Relaxed structures from a DFT study of these cases:
- C on Si's site with added H near the interface of SiO2 on the polar faces of 4H-SiC
- C on Si's site near the interface of SiO2 on the polar faces of 4H-SiC

They can include metastable forms and reference structures, such as a clean host or a free molecule. Learned potentials proposed many of the starting structures, and made any amorphous part.

A periodic cell (C92H9O63Si119, charge +1), relaxed in r2SCAN:
283
Lattice="11.0972 0 0 -0.4268 11.089 0 -0.8096 0.6209 25.9901" pbc="T T T"
C 4.061 4.633 0.502
C 4.932 1.633 0.645
C 3.168 7.623 0.618
C 7.96 1.039 0.733
C 0.972 5.299 0.723
C 6.158 6.862 0.695
C 8.278 9.025 0.7
C 10.851 0.11 0.758
C 1.886 2.381 0.756
C 10.014 3.049 0.78
C 7.034 3.888 0.774
C 9.184 6.065 0.81
C 0.183 8.287 0.798
C 5.303 9.814 0.78
C 2.317 10.559 0.753
Si 3.626 2.897 1.23
Si 2.754 5.851 1.164
Si 6.596 2.174 1.343
Si 5.739 5.129 1.289
Si 7.854 7.319 1.347
Si 4.876 8.083 1.325
Si 1.896 8.817 1.335
Si 7.033 10.319 1.264
Si 1.459 0.66 1.373
Si 0.606 3.577 1.378
Si 8.738 4.316 1.385
Si -0.224 6.584 1.43
Si 9.984 9.498 1.372
Si 4.033 11.041 1.357
Si 9.633 1.363 1.49
C 2.752 5.843 3.123
C 6.596 2.151 3.233
C 3.621 2.899 3.162
C 5.73 5.111 3.193
C 7.877 7.318 3.232
C 4.879 8.071 3.212
C 1.907 8.805 3.228
C 7.036 10.311 3.188
C 4.035 11.036 3.238
C 1.469 0.669 3.257
C 9.603 1.388 3.328
C 0.62 3.609 3.261
C 8.738 4.356 3.261
C -0.22 6.571 3.286
C 10.002 9.521 3.256
Si 5.311 3.386 3.838
Si 2.342 4.126 3.817
Si 7.44 5.593 3.849
Si 4.45 6.34 3.818
Si 1.499 7.072 3.846
Si 6.593 8.571 3.828
Si 6.173 0.429 3.854
Si 3.186 1.18 3.851
Si 0.211 1.896 3.917
Si 8.3 2.633 3.886
Si 10.447 4.844 3.888
Si 9.584 7.804 3.882
Si 3.608 9.307 3.858
Si 0.622 10.026 3.874
Si 8.728 10.751 3.892
C 5.315 3.381 5.745
C 2.345 4.128 5.737
C 7.444 5.596 5.746
C 4.456 6.343 5.728
C 1.496 7.075 5.749
C 6.593 8.567 5.733
C 6.173 0.419 5.752
C 3.186 1.176 5.759
C 0.203 1.9 5.797
C 8.3 2.634 5.773
C 10.445 4.852 5.773
C 9.589 7.809 5.77
C 3.611 9.306 5.757
C 0.627 10.032 5.774
C 8.728 10.758 5.778
Si 1.485 0.672 6.4
Si 9.581 1.399 6.387
Si 6.589 2.139 6.376
Si 3.615 2.895 6.384
Si 0.642 3.631 6.382
Si 8.73 4.364 6.373
Si 5.732 5.111 6.358
Si 2.766 5.847 6.381
Si -0.213 6.581 6.371
Si 7.868 7.329 6.355
Si 4.888 8.068 6.362
Si 1.913 8.8 6.386
Si 10.016 9.535 6.392
Si 7.018 10.28 6.386
Si 4.039 11.029 6.383
C 5.73 5.112 8.248
C 7.866 7.337 8.236
C 1.484 0.677 8.297
C 9.579 1.398 8.269
C 6.586 2.129 8.268
C 3.617 2.892 8.292
C 0.646 3.635 8.27
C 8.733 4.364 8.26
C 2.764 5.849 8.29
C -0.209 6.588 8.258
C 4.892 8.067 8.263
C 1.916 8.802 8.286
C 10.02 9.542 8.283
C 7.019 10.284 8.283
C 4.038 11.027 8.286
Si 6.995 3.86 8.845
Si 9.163 6.123 8.832
Si 7.875 0.917 8.921
Si 4.886 1.657 8.939
Si 1.913 2.408 8.928
Si 10.04 3.115 8.86
Si 4.037 4.614 8.923
Si 1.059 5.354 8.916
Si 6.168 6.833 8.879
Si 3.2 7.572 8.921
Si 0.207 8.309 8.9
Si 8.304 9.052 8.887
Si 5.312 9.789 8.909
Si 2.337 10.53 8.914
Si -0.659 11.274 8.906
C 10.046 3.108 10.733
C 6.987 3.848 10.704
C 9.158 6.136 10.695
C 1.909 2.42 10.843
C 4.041 4.618 10.841
C 1.059 5.355 10.84
C 6.171 6.829 10.779
C 3.216 7.579 10.844
C 0.208 8.307 10.802
C 8.308 9.054 10.784
C 5.313 9.79 10.812
C 2.333 10.534 10.809
C -0.662 11.287 10.808
C 7.877 0.912 10.851
C 4.882 1.657 10.877
Si 8.727 4.368 11.121
Si 1.48 0.686 11.415
Si 5.775 5.094 11.399
Si -0.254 6.573 11.39
Si 7.865 7.327 11.372
Si 1.919 8.81 11.425
Si 10.025 9.557 11.382
Si 7.017 10.254 11.433
Si 9.585 1.432 11.458
Si 6.606 2.159 11.465
Si 3.604 2.908 11.51
Si 0.605 3.632 11.469
Si 2.777 5.86 11.474
Si 4.938 8.074 11.469
Si 4.029 11.003 11.477
C 8.72 4.385 12.851
C 1.481 0.688 13.278
C 5.819 5.075 13.288
C -0.312 6.559 13.31
C 7.787 7.42 13.311
C 1.93 8.807 13.308
C 10.037 9.575 13.281
C 6.994 10.103 13.341
C 9.564 1.449 13.447
C 6.627 2.145 13.411
C 0.561 3.642 13.431
C 2.808 5.902 13.396
C 5.128 8.109 13.433
C 4.026 10.985 13.404
C 3.585 2.929 13.482
Si 9.554 7.853 13.738
Si 7.604 5.484 13.832
C 6.685 8.543 13.829
Si 8.34 2.899 13.903
Si 10.184 4.806 13.874
Si 1.426 7.104 13.903
Si 0.657 10.059 13.891
Si 8.699 10.755 13.912
Si 6.172 0.367 13.981
Si 3.17 1.152 13.976
Si 0.221 1.877 14.01
Si 5.351 3.401 13.99
Si 4.626 6.343 13.956
Si 2.259 4.214 14.065
Si 3.643 9.223 14.053
C 8.707 4.438 15.179
O 6.854 8.519 15.312
H 1.199 7.2 15.353
O 9.437 7.932 15.492
O 0.65 10.195 15.55
O 6.051 0.373 15.596
O 2.957 1.004 15.605
O 5.511 3.625 15.622
O 4.825 6.181 15.584
O 8.643 10.494 15.56
O 0.426 1.649 15.67
O 1.987 4.484 15.679
O 3.358 8.931 15.662
H 10.264 7.984 16.003
Si 8.194 9.043 16.079
Si 1.529 0.539 16.238
H 8.687 4.466 16.266
Si 5.195 4.922 16.546
H 10.402 1.747 17.137
Si 2.395 5.133 17.117
O 2.411 6.753 17.082
Si 3.079 8.237 17.12
Si 6.212 0.679 17.162
O 7.426 1.729 17.32
O 3.881 4.59 17.425
O 8.534 8.824 17.603
O 6.282 5.292 17.678
O 4.871 1.339 17.793
O 4.522 8.134 17.822
O 6.112 10.306 17.829
O 1.22 11.506 17.836
O 9.983 1.466 17.962
O 2.085 9.111 18.055
O 1.494 4.586 18.341
Si 8.58 2.109 18.393
O 8.71 3.732 18.504
O 8.914 6.438 18.683
Si 5.545 9.03 18.677
Si 8.307 7.92 18.944
Si 1.474 10.326 18.948
O 6.71 8.004 19.138
Si 4.547 2.179 19.154
O 2.993 2.6 19.246
O 5.516 3.431 19.35
Si 5.883 4.998 19.268
Si 8.695 5.026 19.484
O 0.045 10.004 19.614
Si 1.883 3.691 19.658
O 8.121 1.417 19.78
H 4.821 5.862 19.768
O 4.822 9.59 19.979
O 0.533 2.969 20.189
O 7.229 5.18 20.152
O 9.04 8.595 20.186
O 2.478 10.663 20.19
O 4.924 1.181 20.356
O 9.813 4.839 20.622
Si 4.025 10.774 20.714
Si 10.077 9.678 20.788
O 2.439 4.628 20.884
Si 8.65 1.142 21.281
Si -0.511 3.573 21.291
O 9.233 10.959 21.292
O 9.516 2.45 21.708
O 1.048 6.676 21.743
O -0.25 8.993 22.031
O 7.338 0.91 22.216
Si 1.651 5.231 22.179
O 4.509 10.643 22.25
O 0.409 4.195 22.49
Si 0.193 7.622 22.744
Si 5.614 11.511 23.086
O 9.964 6.785 23.194
O 2.526 5.504 23.511
O 5.214 1.567 23.833
O 1.143 7.924 24.024
O 8.833 4.458 24.095
O 4.112 3.7 24.221
O 9.763 2.03 24.309
O 5.079 5.99 24.306
O 3.936 8.182 24.262
O 6.679 8.244 24.273
O 2.387 10.118 24.329
O 8.707 10.374 24.327
O 6.158 10.649 24.323
O -0.002 11.234 24.326
O 2.617 1.586 24.364
Si 9.589 5.874 24.471
Si 3.68 5.175 24.608
Si 4.071 2.205 24.752
Si 5.321 7.513 24.816
Si 2.44 8.561 24.757
Si 7.319 9.665 24.838
Si 1.497 11.32 24.901
Si 9.632 11.625 24.883
Si 8.798 3.12 25.042
O 7.445 2.139 25.324
O -0.091 5.668 25.282
O 8.549 6.764 25.351
H 0.995 3.014 25.651
H 6.256 4.497 25.669
H -0.647 8.861 25.693
H 4.459 10.447 25.678

A periodic cell (C92H9O63Si119, charge +1), relaxed in r2SCAN:
283
Lattice="11.0972 0 0 -0.4268 11.089 0 -0.8096 0.6209 25.9901" pbc="T T T"
C 4.061 4.632 0.501
C 4.932 1.631 0.639
C 3.166 7.623 0.613
C 7.959 1.039 0.73
C 0.971 5.3 0.721
C 6.156 6.862 0.693
C 8.275 9.025 0.696
C 10.849 0.11 0.755
C 1.885 2.381 0.754
C 10.012 3.049 0.776
C 7.032 3.889 0.772
C 9.182 6.065 0.808
C 0.181 8.287 0.795
C 5.301 9.814 0.777
C 2.315 10.559 0.75
Si 3.625 2.896 1.227
Si 2.753 5.851 1.161
Si 6.595 2.174 1.341
Si 5.738 5.129 1.288
Si 7.852 7.319 1.344
Si 4.874 8.083 1.322
Si 1.894 8.817 1.333
Si 7.031 10.32 1.263
Si 1.458 0.66 1.371
Si 0.604 3.577 1.376
Si 8.737 4.316 1.383
Si -0.226 6.584 1.428
Si 9.982 9.498 1.369
Si 4.032 11.041 1.354
Si 9.632 1.363 1.487
C 2.751 5.843 3.121
C 6.595 2.151 3.23
C 3.62 2.898 3.158
C 5.729 5.111 3.191
C 7.876 7.318 3.229
C 4.877 8.071 3.209
C 1.905 8.805 3.225
C 7.034 10.312 3.186
C 4.034 11.036 3.235
C 1.468 0.669 3.255
C 9.602 1.389 3.325
C 0.618 3.61 3.258
C 8.736 4.356 3.259
C -0.221 6.571 3.284
C 10 9.521 3.253
Si 3.184 1.179 3.849
Si 5.31 3.386 3.836
Si 2.34 4.126 3.815
Si 7.439 5.594 3.848
Si 4.449 6.34 3.816
Si 1.497 7.072 3.844
Si 6.592 8.571 3.826
Si 6.171 0.43 3.852
Si 0.21 1.896 3.915
Si 8.299 2.633 3.885
Si 10.445 4.844 3.887
Si 9.583 7.804 3.881
Si 3.606 9.307 3.855
Si 0.62 10.027 3.872
Si 8.727 10.752 3.891
C 6.171 0.42 5.75
C 5.314 3.381 5.742
C 2.343 4.128 5.734
C 7.444 5.597 5.744
C 4.455 6.344 5.726
C 1.495 7.075 5.747
C 6.592 8.567 5.73
C 3.185 1.176 5.756
C 0.201 1.9 5.795
C 8.298 2.634 5.771
C 10.444 4.852 5.771
C 9.588 7.81 5.768
C 3.609 9.306 5.754
C 0.625 10.032 5.771
C 8.727 10.758 5.776
Si 1.483 0.672 6.399
Si 9.579 1.399 6.386
Si 6.588 2.139 6.375
Si 3.614 2.895 6.382
Si 0.64 3.632 6.382
Si 8.729 4.364 6.373
Si 5.731 5.111 6.355
Si 2.764 5.847 6.378
Si -0.215 6.581 6.371
Si 7.867 7.329 6.354
Si 4.886 8.069 6.36
Si 1.911 8.801 6.384
Si 10.015 9.535 6.391
Si 7.017 10.281 6.385
Si 4.038 11.03 6.381
C 5.729 5.112 8.246
C 7.866 7.338 8.234
C 1.482 0.677 8.295
C 9.577 1.399 8.268
C 6.585 2.13 8.268
C 3.615 2.892 8.29
C 0.644 3.636 8.27
C 8.732 4.365 8.26
C 2.763 5.849 8.287
C -0.21 6.588 8.256
C 4.89 8.069 8.26
C 1.913 8.803 8.283
C 10.018 9.543 8.28
C 7.018 10.285 8.281
C 4.036 11.028 8.283
Si 6.995 3.861 8.844
Si 9.162 6.124 8.833
Si 7.875 0.917 8.921
Si 4.885 1.657 8.937
Si 1.911 2.408 8.926
Si 10.038 3.115 8.861
Si 4.036 4.615 8.917
Si 1.057 5.355 8.917
Si 6.168 6.834 8.873
Si 3.197 7.574 8.916
Si 0.204 8.309 8.902
Si 8.303 9.053 8.889
Si 5.312 9.79 8.905
Si 2.335 10.531 8.913
Si -0.661 11.274 8.909
C 10.046 3.108 10.733
C 6.987 3.848 10.706
C 9.156 6.138 10.694
C 1.907 2.42 10.841
C 4.041 4.618 10.837
C 1.058 5.358 10.844
C 6.169 6.831 10.772
C 3.212 7.58 10.841
C 0.204 8.307 10.8
C 8.307 9.055 10.782
C 5.312 9.793 10.81
C 2.332 10.535 10.808
C -0.665 11.286 10.807
C 7.876 0.913 10.852
C 4.882 1.657 10.875
Si 8.73 4.372 11.122
Si 1.475 0.684 11.415
Si 5.775 5.097 11.385
Si -0.259 6.578 11.405
Si 7.866 7.331 11.38
Si 4.936 8.078 11.448
Si 1.91 8.811 11.423
Si 10.022 9.554 11.397
Si 7.02 10.253 11.438
Si 9.585 1.43 11.464
Si 6.607 2.157 11.465
Si 3.601 2.907 11.501
Si 0.604 3.633 11.469
Si 2.777 5.861 11.464
Si 4.027 11.005 11.474
C 8.722 4.385 12.852
C 1.48 0.689 13.278
C 5.819 5.077 13.294
C -0.31 6.561 13.311
C 7.787 7.416 13.292
C 1.922 8.807 13.303
C 10.036 9.572 13.278
C 6.995 10.103 13.34
C 6.626 2.147 13.415
C 0.563 3.644 13.432
C 2.819 5.903 13.41
C 5.121 8.117 13.427
C 4.027 10.988 13.405
C 9.562 1.449 13.451
C 3.585 2.929 13.476
Si 7.622 5.502 13.826
Si 9.554 7.849 13.837
C 6.694 8.538 13.841
Si 8.347 2.902 13.905
Si 10.188 4.82 13.876
Si 4.626 6.359 13.859
Si 1.411 7.108 13.916
Si 0.642 10.055 13.899
Si 8.706 10.743 13.929
Si 6.179 0.358 13.988
Si 3.165 1.152 13.973
Si 0.218 1.876 14.009
Si 5.346 3.396 13.964
Si 3.624 9.233 14.033
Si 2.258 4.206 14.061
C 8.708 4.442 15.178
O 6.83 8.521 15.308
H 1.228 7.183 15.36
O 9.433 7.923 15.468
O 2.962 1.036 15.606
O 5.495 3.659 15.607
O 5.007 6.255 15.64
O 3.357 8.917 15.648
O 0.688 10.213 15.55
O 8.628 10.473 15.559
O 5.624 11.455 15.606
O 0.426 1.66 15.67
O 2.005 4.484 15.682
Si 8.301 8.947 16.024
H 5.213 7.107 16.098
Si 1.535 0.554 16.234
H 8.698 4.481 16.265
Si 5.243 4.848 16.633
H 10.391 1.748 17.108
Si 2.374 5.143 17.119
O 2.438 6.761 17.082
Si 3.058 8.264 17.117
Si 6.204 0.702 17.165
O 7.431 1.738 17.321
O 3.879 4.623 17.423
O 8.419 8.839 17.6
O 4.871 1.445 17.733
O 4.575 8.107 17.704
O 1.656 0.429 17.835
O 6.294 5.271 17.755
O 6.017 10.362 17.918
O 10 1.509 17.961
O 2.141 9.141 18.1
Si 8.586 2.121 18.394
O 1.5 4.588 18.351
O 8.686 3.746 18.528
O 8.863 6.447 18.71
Si 5.511 9.021 18.681
Si 8.27 7.941 18.932
Si 1.455 10.349 18.96
Si 4.542 2.173 19.148
O 6.667 8.007 19.18
O 2.99 2.596 19.26
O 5.483 3.438 19.42
Si 5.888 4.992 19.366
Si 8.693 5.038 19.511
O 0.022 10.001 19.592
Si 1.881 3.688 19.671
O 8.131 1.419 19.777
H 4.828 5.881 19.825
O 4.656 9.473 19.949
O 0.532 2.968 20.198
O 7.239 5.162 20.227
O 9.003 8.619 20.178
O 2.422 10.706 20.227
O 4.953 1.103 20.273
O 9.833 4.852 20.625
Si 3.99 10.735 20.696
Si 10.06 9.68 20.775
O 2.442 4.629 20.891
Si 8.653 1.148 21.28
Si -0.511 3.578 21.299
O 9.242 10.972 21.299
O 9.507 2.464 21.71
O 1.05 6.675 21.743
O -0.258 8.986 22.01
O 7.335 0.915 22.207
Si 1.651 5.232 22.187
O 4.524 10.628 22.216
O 0.414 4.194 22.499
Si 0.188 7.624 22.736
Si 5.612 11.505 23.07
O 9.962 6.785 23.19
O 2.528 5.505 23.516
O 5.195 1.553 23.81
O 1.139 7.935 24.014
O 8.833 4.458 24.091
O 4.118 3.699 24.217
O 9.76 2.029 24.307
O 5.08 5.99 24.304
O 3.934 8.181 24.258
O 6.677 8.244 24.271
O 2.391 10.123 24.326
O 8.704 10.376 24.324
O 6.154 10.647 24.31
O -0.004 11.231 24.324
O 2.609 1.591 24.363
Si 9.588 5.875 24.468
Si 3.683 5.172 24.61
Si 4.068 2.203 24.745
Si 5.319 7.513 24.814
Si 2.438 8.564 24.752
Si 7.316 9.666 24.834
Si 1.495 11.321 24.898
Si 9.63 11.624 24.881
Si 8.795 3.12 25.039
O 7.439 2.141 25.319
O -0.092 5.671 25.278
O 8.547 6.764 25.348
H 0.994 3.014 25.648
H 6.256 4.498 25.667
H -0.649 8.86 25.69
H 4.458 10.447 25.674

A periodic cell (C92H9O63Si119, charge +1), relaxed in r2SCAN:
283
Lattice="11.0972 0 0 -0.4268 11.089 0 -0.8096 0.6209 25.9901" pbc="T T T"
C 4.062 4.634 0.499
C 4.935 1.634 0.639
C 3.168 7.625 0.614
C 7.962 1.041 0.729
C 0.972 5.302 0.719
C 6.159 6.863 0.691
C 8.28 9.026 0.697
C 10.852 0.113 0.753
C 1.888 2.383 0.753
C 10.015 3.051 0.775
C 7.035 3.891 0.771
C 9.184 6.067 0.809
C 0.184 8.289 0.796
C 5.305 9.815 0.776
C 2.318 10.562 0.75
Si 3.628 2.898 1.226
Si 2.754 5.853 1.161
Si 6.598 2.176 1.34
Si 5.74 5.13 1.286
Si 7.855 7.32 1.345
Si 4.877 8.085 1.322
Si 1.897 8.819 1.333
Si 7.035 10.321 1.261
Si 1.46 0.662 1.371
Si 0.607 3.579 1.375
Si 8.74 4.317 1.383
Si -0.224 6.586 1.428
Si 9.986 9.5 1.369
Si 4.035 11.043 1.353
Si 9.635 1.366 1.486
C 2.753 5.844 3.12
C 6.598 2.152 3.23
C 3.623 2.899 3.158
C 5.732 5.112 3.19
C 7.878 7.319 3.23
C 4.88 8.072 3.209
C 1.908 8.806 3.225
C 7.037 10.313 3.185
C 4.037 11.037 3.235
C 1.471 0.67 3.254
C 9.605 1.39 3.324
C 0.621 3.611 3.257
C 8.739 4.357 3.258
C -0.219 6.573 3.284
C 10.004 9.523 3.253
Si 3.187 1.18 3.848
Si 5.313 3.387 3.835
Si 2.343 4.127 3.814
Si 7.442 5.595 3.848
Si 4.451 6.341 3.815
Si 1.5 7.073 3.844
Si 6.595 8.572 3.827
Si 6.174 0.43 3.852
Si 0.213 1.897 3.914
Si 8.302 2.634 3.884
Si 10.448 4.845 3.886
Si 9.585 7.806 3.881
Si 3.609 9.307 3.855
Si 0.623 10.027 3.872
Si 8.73 10.753 3.89
C 6.175 0.42 5.75
C 5.318 3.381 5.742
C 2.346 4.128 5.734
C 7.447 5.597 5.744
C 4.458 6.343 5.725
C 1.497 7.075 5.746
C 6.595 8.567 5.731
C 3.188 1.175 5.756
C 0.204 1.9 5.794
C 8.302 2.635 5.771
C 10.446 4.852 5.771
C 9.59 7.81 5.768
C 3.612 9.305 5.754
C 0.628 10.032 5.772
C 8.73 10.758 5.776
Si 1.486 0.672 6.397
Si 9.583 1.399 6.385
Si 6.591 2.139 6.374
Si 3.617 2.895 6.381
Si 0.643 3.632 6.38
Si 8.732 4.364 6.373
Si 5.734 5.111 6.356
Si 2.767 5.847 6.379
Si -0.212 6.581 6.371
Si 7.87 7.33 6.356
Si 4.889 8.068 6.36
Si 1.914 8.799 6.384
Si 10.017 9.535 6.392
Si 7.021 10.281 6.385
Si 4.041 11.029 6.38
C 5.733 5.111 8.246
C 7.869 7.338 8.237
C 1.485 0.676 8.294
C 9.581 1.398 8.268
C 6.589 2.129 8.267
C 3.619 2.891 8.288
C 0.647 3.635 8.267
C 8.735 4.364 8.26
C 2.766 5.848 8.286
C -0.208 6.588 8.256
C 4.894 8.066 8.259
C 1.916 8.8 8.283
C 10.021 9.542 8.283
C 7.022 10.284 8.283
C 4.041 11.026 8.284
Si 6.999 3.86 8.845
Si 9.165 6.124 8.836
Si 7.88 0.917 8.92
Si 4.889 1.657 8.933
Si 1.915 2.408 8.923
Si 10.042 3.115 8.861
Si 4.04 4.615 8.917
Si 1.06 5.354 8.916
Si 6.17 6.832 8.878
Si 3.202 7.572 8.918
Si 0.207 8.307 8.903
Si 8.305 9.052 8.893
Si 5.316 9.785 8.904
Si 2.337 10.527 8.908
Si -0.658 11.273 8.907
C 10.049 3.107 10.733
C 6.99 3.846 10.707
C 9.158 6.137 10.696
C 1.912 2.419 10.837
C 4.045 4.617 10.834
C 1.06 5.356 10.836
C 6.173 6.827 10.775
C 3.218 7.578 10.839
C 0.207 8.306 10.802
C 8.309 9.055 10.792
C 5.319 9.785 10.81
C 2.334 10.53 10.804
C -0.661 11.284 10.807
C 7.883 0.913 10.855
C 4.887 1.655 10.874
Si 8.732 4.37 11.124
Si 1.479 0.683 11.404
Si 5.777 5.095 11.398
Si -0.256 6.574 11.404
Si 7.865 7.326 11.388
Si 1.917 8.803 11.424
Si 10.026 9.552 11.4
Si 7.02 10.256 11.434
Si 9.594 1.432 11.466
Si 6.613 2.158 11.459
Si 3.607 2.911 11.494
Si 0.608 3.635 11.465
Si 2.778 5.858 11.47
Si 4.941 8.065 11.468
Si 4.032 10.995 11.451
C 8.723 4.382 12.854
C 1.483 0.681 13.27
C 5.824 5.069 13.289
C -0.309 6.559 13.31
C 7.789 7.415 13.299
C 1.928 8.799 13.305
C 10.039 9.571 13.282
C 6.633 2.138 13.432
C 0.567 3.644 13.425
C 2.814 5.897 13.385
C 5.124 8.098 13.434
C 6.994 10.112 13.361
C 4.027 10.975 13.386
C 9.578 1.451 13.465
C 3.588 2.928 13.468
Si 7.614 5.497 13.832
Si 9.555 7.844 13.838
Si 6.169 0.363 13.91
Si 3.162 1.155 13.912
Si 8.361 2.906 13.915
Si 10.191 4.819 13.875
Si 1.42 7.091 13.912
C 6.691 8.53 13.861
Si 0.65 10.044 13.896
Si 8.719 10.749 13.938
Si 0.241 1.883 14.008
Si 5.351 3.406 13.988
Si 4.625 6.333 13.954
Si 3.636 9.193 14.04
Si 2.259 4.22 14.055
C 8.715 4.441 15.18
O 6.844 8.544 15.305
H 1.243 7.176 15.357
O 9.447 7.932 15.468
O 0.706 10.216 15.546
O 3.07 0.958 15.581
O 5.496 3.606 15.627
O 4.818 6.162 15.585
O 8.621 10.487 15.567
O 5.73 0.463 15.674
H 4.725 0.554 15.726
O 0.533 1.678 15.665
O 2 4.479 15.674
O 3.38 8.952 15.668
Si 8.308 8.946 16.023
Si 1.596 0.535 16.23
H 8.701 4.483 16.266
Si 5.183 4.907 16.553
H 10.478 1.803 17.13
Si 2.391 5.13 17.114
O 2.433 6.748 17.091
Si 3.091 8.231 17.118
Si 6.237 0.701 17.297
O 7.484 1.692 17.256
O 3.871 4.568 17.435
O 8.452 8.849 17.599
O 6.268 5.262 17.692
O 1.729 0.428 17.826
O 4.542 8.126 17.816
O 6.092 10.31 17.845
O 4.904 1.388 17.882
O 10.037 1.508 17.939
O 2.122 9.115 18.069
O 1.483 4.581 18.334
Si 8.622 2.116 18.367
O 8.687 3.732 18.5
O 8.896 6.435 18.664
Si 5.552 9.006 18.695
Si 8.31 7.927 18.913
Si 1.492 10.325 18.947
Si 4.525 2.214 19.249
O 6.711 8 19.185
O 2.968 2.599 19.278
Si 5.871 5.027 19.291
O 5.481 3.467 19.444
Si 8.683 5.039 19.475
O 0.051 10.034 19.592
O 8.127 1.395 19.73
Si 1.856 3.701 19.662
H 4.817 5.914 19.766
O 4.816 9.605 19.973
O 0.508 2.973 20.187
O 7.225 5.193 20.16
O 9.064 8.586 20.158
O 2.474 10.66 20.21
O 4.899 1.189 20.425
O 9.801 4.845 20.611
Si 4.016 10.763 20.741
Si 10.084 9.678 20.76
O 2.417 4.633 20.887
Si 8.64 1.131 21.251
Si -0.536 3.579 21.287
O 9.23 10.957 21.264
O 9.484 2.452 21.682
O 1.039 6.678 21.746
O -0.243 9.003 22.011
O 7.324 0.893 22.177
Si 1.632 5.231 22.186
O 4.513 10.607 22.268
O 0.386 4.196 22.489
Si 0.187 7.635 22.739
Si 5.616 11.504 23.081
O 9.957 6.801 23.193
O 2.513 5.494 23.515
O 5.211 1.566 23.812
O 1.139 7.936 24.018
O 8.834 4.463 24.09
O 4.12 3.703 24.217
O 9.757 2.031 24.3
O 5.073 5.995 24.3
O 3.933 8.185 24.259
O 6.673 8.253 24.268
O 2.389 10.124 24.327
O 8.715 10.372 24.324
O 6.174 10.667 24.326
O 0.001 11.243 24.321
O 2.62 1.591 24.36
Si 9.586 5.883 24.467
Si 3.678 5.175 24.605
Si 4.076 2.207 24.744
Si 5.318 7.517 24.812
Si 2.438 8.567 24.754
Si 7.325 9.667 24.837
Si 1.499 11.326 24.898
Si 9.633 11.628 24.878
Si 8.797 3.124 25.038
O 7.443 2.145 25.319
O -0.094 5.676 25.277
O 8.543 6.768 25.349
H 0.997 3.016 25.647
H 6.257 4.499 25.666
H -0.646 8.863 25.69
H 4.46 10.447 25.674
